Relaxed surfaces of SmRu2B2 (Fddd)

Miller indices refer to the conventional cell with roughly a = 6.3 Å, b = 9.1 Å, c = 10.0 Å. A slab's termination, or an adsorbate's site, needn't be the most stable one. Unless it was free, the lattice is the bulk crystal's, which may come from another functional.

A (111) slab (12 B, 12 Ru and 6 Sm atoms), relaxed in r2SCAN:
30
Lattice="5.5752 0 0 -1.9229 5.5953 0 0 0 28.2971" pbc="T T F"
Sm 4.282 1.081 7.903
B 2.84 3.41 8.229
Ru 1.457 1.931 8.344
B 2.051 0.285 9.332
Ru -1.232 4.241 9.303
Ru 1.542 4.384 9.503
B 0.096 2.754 9.738
Ru 0.532 0.96 10.733
B 2.96 4.865 10.913
Sm 3.327 2.048 11.243
Sm 0.535 4.191 12.383
B 1.032 1.197 12.714
Ru 3.315 5.137 12.935
B 3.81 3.377 13.864
Ru 2.448 1.721 14.105
Ru -0.332 1.938 14.192
B 3.881 0.283 14.433
Ru 2.453 4.118 15.362
B 1.085 2.463 15.583
Sm -0.342 5.063 15.915
Sm 4.365 1.611 17.054
B 2.809 4.39 17.384
Ru 1.584 2.7 17.564
B 2.02 0.906 18.56
Ru -1.349 4.871 18.794
B 0.065 3.375 18.965
Ru 1.426 5.014 18.994
Ru 0.66 1.729 19.953
B 4.852 0.25 20.068
Sm 3.41 2.579 20.394

A (110) slab (16 B, 16 Ru and 8 Sm atoms), relaxed in r2SCAN:
40
Lattice="5.5752 0 0 0 9.8558 0 0 0 25.3723" pbc="T T F"
B 1.878 1.352 8.104
B 4.665 8.504 8.104
Ru 3.36 0.114 8.715
Sm 3.366 3.595 8.684
Sm 0.579 6.261 8.684
Ru 0.572 9.742 8.715
Ru 0.519 2.666 8.804
Ru 3.307 7.19 8.804
B 4.778 1.209 9.714
B 1.99 8.647 9.714
B 1.146 3.646 10.436
B 3.934 6.21 10.436
Sm 2.421 1.192 11.34
Ru 2.631 4.79 11.286
Ru 5.419 5.066 11.286
Sm 5.209 8.664 11.34
Ru 5.203 2.369 11.381
Ru 2.415 7.487 11.381
B 3.987 3.758 12.391
B 1.199 6.098 12.391
B 0.053 1.17 12.981
B 2.841 8.685 12.981
Ru 4.412 2.559 13.991
Sm 1.618 3.736 14.032
Sm 4.406 6.12 14.032
Ru 1.624 7.297 13.991
Ru 1.408 0.138 14.086
Ru 4.196 9.718 14.086
B 2.893 1.282 14.936
B 0.106 8.574 14.936
B 4.837 3.719 15.658
B 2.049 6.137 15.658
Ru 3.521 2.262 16.569
Ru 0.733 7.593 16.569
Sm 0.673 1.333 16.688
Ru 0.68 4.814 16.658
Ru 3.467 5.042 16.658
Sm 3.461 8.522 16.688
B 2.162 3.576 17.268
B 4.949 6.28 17.268

A (101) slab (16 B, 16 Ru and 8 Sm atoms), relaxed in r2SCAN:
40
Lattice="5.9165 0 0 0 9.0249 0 0 0 25.14" pbc="T T F"
Ru 3.175 3.524 7.718
Ru 0.217 5.501 7.718
B 1.383 3.959 8.516
B 4.341 5.066 8.516
B 4.005 1.942 8.626
B 1.047 7.083 8.626
Sm 1.39 1.215 8.688
Sm 4.348 7.81 8.688
Ru 5.443 3.334 9.221
Ru 2.485 5.691 9.221
Ru 4.395 1.07 10.436
Ru 1.437 7.955 10.436
B 5.601 2.734 11.183
Sm 2.662 3.408 11.157
Sm 5.62 5.617 11.157
B 2.643 6.29 11.183
B 2.588 0.583 11.264
B 5.546 8.442 11.264
Ru 0.743 1.106 11.989
Ru 3.702 7.919 11.989
Ru 5.654 3.406 13.151
Ru 2.695 5.618 13.151
B 3.809 3.93 13.876
B 0.851 5.095 13.876
Sm 3.735 1.105 13.983
B 0.796 1.778 13.957
B 3.754 7.247 13.957
Sm 0.777 7.92 13.983
Ru 2.002 3.442 14.704
Ru 4.96 5.583 14.704
Ru 0.954 1.178 15.918
Ru 3.912 7.847 15.918
B 2.392 2.571 16.514
Sm 5.007 3.298 16.452
Sm 2.049 5.727 16.452
B 5.35 6.454 16.514
B 5.014 0.553 16.624
B 2.056 8.471 16.624
Ru 3.222 0.989 17.422
Ru 0.263 8.036 17.422
